Relaxed structures: Fm-3m CoSi2(111) on P21/m Ir4Si5(10-1)

4 cells of CoSi2(111) on 1 of Ir4Si5(10-1), with [10-1] along [010]; the film is strained by −2.2% and −3.8% in the plane and +2.7% along its normal. The learned potential PET-MAD placed the film on the substrate, for up to three pairs of terminations. DFT then relaxed up to 6 Å on each side of the interface, with the rest of the substrate held and the rest of the film rigid, and the same atoms of each slab alone.

The interface (16 Co, 24 Ir and 62 Si atoms), relaxed in r2SCAN+rVV10:
102
Lattice="3.6115 0 0 0 12.7157 0 0 0 43.2" pbc="T T F"
Si 2.705 3.063 7.411
Ir 0.9 4.436 8.047
Si 2.71 6.156 8.042
Ir 0.899 1.591 8.175
Ir 2.707 8.57 8.291
Si 2.704 10.942 8.332
Si 0.901 9.412 9.52
Ir 0.898 11.854 9.492
Si 2.706 0.957 9.617
Si 0.903 3.072 10.016
Ir 2.707 5.059 10.233
Si 2.709 7.553 10.368
Si 0.902 5.992 11.309
Ir 2.707 2.541 11.495
Si 0.905 10.777 11.696
Ir 2.707 12.444 11.726
Ir 0.901 8.365 11.812
Si 0.903 1.141 12.645
Si 2.709 4.656 12.71
Ir 0.903 6.071 13.624
Si 2.709 7.755 13.629
Ir 2.709 10.171 13.62
Ir 0.903 3.236 13.809
Si 2.709 12.534 14.057
Ir 0.903 0.727 15.144
Si 0.903 10.989 15.092
Si 2.709 2.757 15.304
Si 0.903 4.769 15.684
Ir 2.709 6.8 15.844
Si 2.709 9.253 15.896
Si 0.903 7.708 16.931
Ir 2.709 4.29 17.18
Ir 2.709 1.456 17.365
Ir 0.903 10.071 17.368
Si 0.903 12.488 17.36
Si 0.903 2.91 18.266
Si 2.708 6.39 18.369
Ir 2.708 11.858 19.167
Ir 0.902 7.817 19.314
Si 2.708 9.443 19.366
Ir 0.903 5.024 19.508
Si 2.708 1.528 19.653
Si 0.902 12.667 20.579
Ir 0.902 2.482 20.664
Si 2.708 4.563 20.989
Si 0.902 6.544 21.479
Si 2.708 10.912 21.484
Ir 2.708 8.478 21.658
Si 0.902 1.403 22.791
Ir 2.708 3.002 22.825
Si 0.902 9.42 22.793
Ir 0.902 11.76 22.775
Ir 2.708 5.941 23.025
Si 0.902 4.127 23.784
Si 2.707 8.695 24.338
Co 0.901 10.008 25.018
Si 0.901 6.001 25.097
Si 0.901 12.386 25.091
Si 2.707 2.647 25.218
Co 2.707 7.038 25.755
Co 0.901 3.862 25.993
Co 2.707 0.513 26.193
Si 2.707 11 26.159
Si 0.901 8.189 26.512
Si 0.901 1.768 26.736
Si 2.707 4.963 26.72
Si 0.901 10.292 27.885
Si 2.706 7.2 28.044
Si 0.901 4.007 28.243
Si 2.706 0.905 28.34
Co 2.707 11.406 28.519
Co 0.901 8.309 28.855
Co 0.901 1.905 29.036
Co 2.706 5.136 28.981
Si 2.706 9.387 29.743
Si 0.901 12.433 29.716
Si 2.706 3.024 29.808
Si 0.901 6.223 29.777
Si 0.901 1.941 31.239
Si 2.707 5.12 31.239
Si 0.901 8.299 31.239
Si 2.707 11.478 31.239
Co 2.705 3.016 32.076
Co 0.899 6.195 32.076
Co 2.705 9.373 32.076
Co 0.899 12.552 32.076
Si 2.706 0.91 32.91
Si 0.9 4.089 32.91
Si 2.706 7.268 32.91
Si 0.9 10.447 32.91
Si 2.705 3.017 34.374
Si 0.9 6.196 34.374
Si 2.705 9.375 34.374
Si 0.9 12.554 34.374
Co 2.704 0.908 35.227
Co 0.899 4.087 35.227
Co 2.704 7.266 35.227
Co 0.899 10.445 35.227
Si 0.899 1.983 35.899
Si 2.705 5.162 35.899
Si 0.899 8.341 35.899
Si 2.705 11.519 35.899

The slab of P21/m Ir4Si5(10-1) alone (24 Ir and 30 Si atoms), relaxed in r2SCAN+rVV10:
54
Lattice="3.6115 0 0 0 12.7157 0 0 0 30.24" pbc="T T F"
Si 2.705 3.063 7.032
Ir 0.9 4.436 7.668
Si 2.71 6.156 7.663
Ir 0.899 1.591 7.796
Ir 2.707 8.57 7.913
Si 2.704 10.942 7.954
Si 0.901 9.412 9.142
Ir 0.898 11.854 9.114
Si 2.706 0.957 9.239
Si 0.903 3.072 9.638
Ir 2.707 5.059 9.855
Si 2.709 7.553 9.989
Si 0.902 5.992 10.93
Ir 2.707 2.541 11.117
Si 0.905 10.777 11.318
Ir 2.707 12.444 11.347
Ir 0.901 8.365 11.433
Si 0.903 1.141 12.266
Si 2.709 4.656 12.332
Ir 0.903 6.071 13.245
Ir 2.709 10.171 13.242
Si 2.709 7.755 13.25
Ir 0.903 3.236 13.43
Si 2.709 12.534 13.678
Si 0.903 10.989 14.714
Ir 0.903 0.727 14.766
Si 2.709 2.757 14.926
Si 0.903 4.769 15.306
Ir 2.709 6.8 15.466
Si 2.709 9.253 15.517
Si 0.903 7.708 16.553
Ir 2.709 4.29 16.801
Ir 2.709 1.456 16.986
Ir 0.903 10.071 16.99
Si 0.903 12.488 16.981
Si 0.903 2.888 17.89
Si 2.709 6.392 17.966
Ir 2.709 11.872 18.832
Ir 0.903 7.8 18.893
Si 2.709 9.454 18.947
Ir 0.903 4.985 19.125
Si 2.709 1.533 19.295
Si 0.903 12.695 20.25
Ir 0.903 2.459 20.367
Si 2.709 4.451 20.584
Si 0.903 6.571 20.983
Si 2.709 10.883 21.139
Ir 2.709 8.441 21.184
Si 0.903 9.359 22.276
Ir 2.709 5.946 22.442
Ir 0.903 11.744 22.371
Si 0.903 1.418 22.547
Ir 2.709 3.137 22.571
Si 0.903 4.508 23.212

The strained slab of Fm-3m CoSi2(111) alone (16 Co and 32 Si atoms), relaxed in r2SCAN+rVV10:
48
Lattice="3.6115 0 0 0 12.7157 0 0 0 24" pbc="T T F"
Si 2.706 2.978 6.513
Si 0.9 6.157 6.513
Si 2.706 9.336 6.513
Si 0.9 12.515 6.513
Co 2.706 0.871 7.255
Co 0.9 4.05 7.255
Co 2.706 7.229 7.255
Co 0.9 10.408 7.255
Si 0.9 1.943 8.11
Si 2.706 5.122 8.11
Si 0.9 8.301 8.11
Si 2.706 11.48 8.11
Si 2.706 0.869 9.57
Si 0.9 4.048 9.57
Si 2.706 7.227 9.57
Si 0.9 10.406 9.57
Co 0.9 1.947 10.419
Co 2.706 5.126 10.419
Co 0.9 8.305 10.419
Co 2.706 11.484 10.419
Si 2.706 3.022 11.257
Si 0.9 6.201 11.257
Si 2.706 9.38 11.257
Si 0.9 12.559 11.257
Si 0.901 1.954 12.73
Si 2.707 5.133 12.73
Si 0.901 8.311 12.73
Si 2.707 11.49 12.73
Co 2.705 3.028 13.567
Co 0.899 6.207 13.567
Co 2.705 9.386 13.567
Co 0.899 12.565 13.567
Si 2.706 0.923 14.401
Si 0.9 4.102 14.401
Si 2.706 7.281 14.401
Si 0.9 10.46 14.401
Si 2.705 3.029 15.865
Si 0.9 6.208 15.865
Si 2.705 9.387 15.865
Si 0.9 12.566 15.865
Co 2.704 0.92 16.718
Co 0.899 4.099 16.718
Co 2.704 7.278 16.718
Co 0.899 10.457 16.718
Si 0.899 1.995 17.39
Si 2.705 5.174 17.39
Si 0.899 8.353 17.39
Si 2.705 11.532 17.39

The interface (16 Co, 24 Ir and 62 Si atoms), relaxed in r2SCAN+rVV10:
102
Lattice="3.6115 0 0 0 12.7157 0 0 0 43.2" pbc="T T F"
Si 0.9 3.383 7.351
Ir 2.706 5.223 7.439
Si 2.706 7.71 7.725
Si 0.902 6.149 8.502
Ir 2.704 2.614 8.59
Ir 2.706 12.498 8.931
Si 0.899 10.785 8.967
Ir 0.897 8.433 9.187
Si 0.9 1.179 9.658
Si 2.708 4.659 9.868
Ir 0.902 6.031 10.827
Si 2.706 7.773 10.804
Ir 0.9 3.23 10.924
Ir 2.706 10.214 10.851
Si 2.705 12.581 11.2
Ir 0.898 0.773 12.289
Si 0.9 11.039 12.262
Si 2.707 2.756 12.451
Si 0.903 4.769 12.844
Ir 2.709 6.8 13.004
Si 2.709 9.253 13.056
Si 0.903 7.708 14.091
Ir 2.709 4.29 14.34
Ir 2.709 1.456 14.525
Ir 0.903 10.071 14.528
Si 0.903 12.488 14.52
Si 0.903 2.87 15.438
Si 2.709 6.386 15.504
Ir 0.903 7.801 16.418
Si 2.709 9.484 16.422
Ir 2.709 11.901 16.414
Ir 0.903 4.966 16.602
Si 2.709 1.548 16.851
Si 0.903 0.003 17.886
Ir 0.903 2.457 17.938
Si 2.709 4.487 18.098
Si 0.903 6.508 18.523
Ir 2.709 8.484 18.713
Si 2.709 10.893 18.669
Si 0.903 9.368 19.857
Si 0.904 1.491 20.074
Ir 2.709 3.238 20.076
Ir 2.709 6.03 20.094
Ir 0.904 11.72 20.071
Si 0.904 4.587 21.091
Si 2.71 8.051 21.359
Ir 2.71 0.789 21.579
Si 2.71 11.236 21.944
Ir 0.904 9.504 22.259
Si 2.71 3.005 22.37
Ir 0.904 6.58 22.576
Si 0.904 1.328 23.103
Ir 0.904 3.876 23.48
Si 2.71 5.809 23.858
Si 2.71 10.16 24.078
Si 0.905 7.208 25.007
Si 0.905 0.28 25.168
Si 2.71 3.861 25.336
Co 0.905 9.492 25.359
Co 0.905 2.575 25.821
Co 2.71 11.679 25.754
Co 2.71 6.151 26.11
Si 2.711 8.393 26.332
Si 2.711 1.344 26.596
Si 0.905 4.812 26.762
Si 0.905 11.055 26.876
Si 0.905 2.528 28.127
Si 0.905 8.936 28.088
Si 2.711 12.031 28.227
Si 2.711 5.624 28.341
Co 2.711 7.813 28.613
Co 2.711 1.418 28.893
Co 0.905 4.588 29.022
Co 0.905 10.955 29.033
Si 0.905 0.368 29.828
Si 2.711 3.484 29.832
Si 0.905 6.762 29.776
Si 2.711 9.845 29.827
Si 2.711 1.423 31.283
Si 0.905 4.601 31.283
Si 2.711 7.78 31.283
Si 0.905 10.959 31.283
Co 0.903 0.348 32.12
Co 2.709 3.527 32.12
Co 0.903 6.706 32.12
Co 2.709 9.885 32.12
Si 0.905 2.454 32.954
Si 2.71 5.632 32.954
Si 0.905 8.811 32.954
Si 2.71 11.99 32.954
Si 0.904 0.347 34.418
Si 2.71 3.526 34.418
Si 0.904 6.705 34.418
Si 2.71 9.884 34.418
Co 0.903 2.456 35.271
Co 2.708 5.635 35.271
Co 0.903 8.814 35.271
Co 2.708 11.993 35.271
Si 2.709 1.381 35.943
Si 0.903 4.56 35.943
Si 2.709 7.739 35.943
Si 0.903 10.918 35.943

The slab of P21/m Ir4Si5(10-1) alone (24 Ir and 30 Si atoms), relaxed in r2SCAN+rVV10:
54
Lattice="3.6115 0 0 0 12.7157 0 0 0 30.24" pbc="T T F"
Si 0.9 3.383 6.998
Ir 2.706 5.223 7.087
Si 2.706 7.71 7.372
Si 0.902 6.149 8.15
Ir 2.704 2.614 8.238
Si 0.899 10.785 8.615
Ir 2.706 12.498 8.579
Ir 0.897 8.433 8.835
Si 0.9 1.179 9.305
Si 2.708 4.659 9.516
Ir 0.902 6.031 10.475
Si 2.706 7.773 10.452
Ir 2.706 10.214 10.498
Ir 0.9 3.23 10.571
Si 2.705 12.581 10.847
Ir 0.898 0.773 11.937
Si 0.9 11.039 11.91
Si 2.707 2.756 12.099
Si 0.903 4.769 12.492
Ir 2.709 6.8 12.652
Si 2.709 9.253 12.704
Si 0.903 7.708 13.739
Ir 2.709 4.29 13.987
Ir 2.709 1.456 14.172
Ir 0.903 10.071 14.176
Si 0.903 12.488 14.168
Si 0.903 2.87 15.086
Si 2.709 6.386 15.152
Ir 0.903 7.801 16.065
Si 2.709 9.484 16.07
Ir 2.709 11.901 16.061
Ir 0.903 4.966 16.25
Si 2.709 1.548 16.498
Si 0.903 0.003 17.534
Ir 0.903 2.457 17.586
Si 2.709 4.487 17.746
Si 0.903 6.51 18.148
Ir 2.709 8.506 18.311
Si 2.709 10.94 18.32
Si 0.903 9.402 19.408
Ir 2.709 6.034 19.675
Ir 0.903 11.77 19.726
Si 0.903 1.474 19.771
Ir 2.709 3.224 19.784
Si 0.903 4.616 20.718
Si 2.709 8.088 20.933
Ir 2.709 0.819 21.441
Ir 0.903 9.48 21.672
Si 2.709 11.164 21.705
Ir 0.903 6.64 22.019
Si 2.709 3.13 22.108
Si 0.903 1.563 22.837
Ir 0.903 4.042 23.139
Si 2.709 5.933 23.263
